Relaxed surfaces of Sr4Bi2O (I4mm)

Miller indices refer to the conventional cell with roughly a = 5.0 Å, c = 17.7 Å. A slab's termination, or an adsorbate's site, needn't be the most stable one. Unless it was free, the lattice is the bulk crystal's, which may come from another functional.

A (001) slab (4 Bi, 2 O and 8 Sr atoms), relaxed in r2SCAN+rVV10 with the first 4 atoms held:
14
Lattice="4.9945 0 0 0 4.9945 0 0 0 30.0431" pbc="T T F"
Bi 2.497 2.497 13.004
Sr 0 0 13.579
Sr 2.497 2.497 16.464
Bi 0 0 16.906
Sr 0 0 7.765
Bi 2.497 2.497 8.091
O 0 0 10.354
Sr 2.497 0 10.516
Sr 0 2.497 10.516
Sr 2.497 0 19.405
Sr 0 2.497 19.405
O 2.497 2.497 19.524
Bi 0 0 21.84
Sr 2.497 2.497 22.161

A (110) slab (8 Bi, 4 O and 16 Sr atoms), relaxed in r2SCAN+rVV10:
28
Lattice="7.0632 0 0 -3.5316 8.764 0 0 0 29.5265" pbc="T T F"
Sr 1.882 2.853 7.957
Bi 3.473 0.411 9.401
O 0.207 2.562 9.508
Bi 3.404 5.372 9.474
Sr 7.022 0.03 9.635
Sr -0.079 5.966 9.72
Sr 5.243 2.855 10.912
Sr 1.744 2.861 11.383
Sr 3.546 0.046 13
Bi -0.01 0.444 13.024
O 3.571 2.683 12.988
Bi -0.027 5.313 13.03
Sr 3.526 5.877 12.999
Sr 5.346 2.857 14.648
Sr 1.815 2.857 14.878
Sr 0.014 0.046 16.527
Bi 3.522 0.444 16.503
O 0.039 2.683 16.538
Bi 3.505 5.313 16.496
Sr -0.005 5.877 16.527
Sr 5.275 2.861 18.143
Sr 1.712 2.855 18.615
Sr 3.452 5.966 19.807
Sr 3.49 0.03 19.892
O 3.739 2.562 20.018
Bi -0.058 0.411 20.125
Bi -0.127 5.372 20.052
Sr 5.414 2.853 21.57

A (101) slab (6 Bi, 3 O and 12 Sr atoms), relaxed in r2SCAN+rVV10 with the first 7 atoms held:
21
Lattice="4.9945 0 0 -2.4972 9.1128 0 0 0 28.9812" pbc="T T F"
Sr 0 4.289 12.503
Bi 0 7.488 13.415
Sr 0 0.696 14.076
Bi 2.497 3.051 14.747
Sr 2.497 6.379 15.695
O 2.497 8.982 16.437
Sr 2.497 0.012 16.478
Sr 0 5.81 8.238
Bi 0 8.871 8.736
Sr 0 1.884 9.155
Bi 2.497 4.386 9.881
Sr 2.497 7.783 10.941
O 0 1.33 11.608
Sr 2.497 1.417 11.656
Sr 0 2.849 17.29
Bi 0 6.116 18.196
Sr 2.497 8.55 18.946
Bi 2.497 1.656 19.542
Sr 2.497 5.012 20.101
O 2.497 7.196 21.05
Sr 0 7.777 21.276

A (103) slab (16 Bi, 8 O and 32 Sr atoms), relaxed in r2SCAN+rVV10 with the first 22 atoms held:
56
Lattice="9.9889 0 0 -2.4972 11.5297 0 0 0 30.6286" pbc="T T F"
Bi 2.497 2.412 13.088
Bi 7.492 2.412 13.088
O 2.497 10.344 13.298
O 7.492 10.344 13.298
Sr 0 10.457 13.395
Sr 4.994 10.457 13.395
Bi 0 7 13.725
Bi 4.994 7 13.725
Sr 2.497 5.042 15.336
Sr 7.492 5.042 15.336
Sr 2.497 8.835 15.293
Sr 7.492 8.835 15.293
Sr 0 1.226 15.359
Sr 4.994 1.226 15.359
Bi 0 10.696 16.884
Bi 4.994 10.696 16.884
O 2.497 7.099 17.094
O 7.492 7.099 17.094
Sr 0 7.212 17.191
Sr 4.994 7.212 17.191
Bi 0 3.755 17.521
Bi 4.994 3.755 17.521
Sr 0 3.89 7.918
Sr 4.995 7.484 8.279
Sr -0.003 7.757 8.287
Bi 2.432 5.669 9.127
Bi 7.554 5.665 9.126
Sr 2.734 2.25 9.586
Sr 7.255 2.227 9.556
O -0.009 2.562 9.736
Bi 4.982 10.251 9.909
Bi 0.012 10.366 9.978
O 5.002 2.445 10.089
Sr -0.017 0.585 11.312
Sr 5.01 0.504 11.502
Sr 5.004 4.359 11.523
Sr -0.005 4.328 11.573
Sr 2.493 8.318 11.593
Sr 7.495 8.361 11.599
Sr 2.503 1.857 19.042
Sr 2.492 9.441 19.043
Sr 7.483 1.835 19.087
Sr 7.477 5.67 19.085
Sr 7.497 9.493 19.057
Sr 2.512 5.575 19.243
O 7.485 3.745 20.525
Bi -0.004 7.38 20.582
Bi 5 7.489 20.649
O 2.509 3.619 20.873
Sr -0.231 3.943 21.008
Sr 5.223 3.963 21.034
Bi 0.063 0.514 21.521
Bi 4.932 0.513 21.509
Sr 0.003 9.946 22.352
Sr 4.991 10.22 22.355
Sr 2.499 2.302 22.699
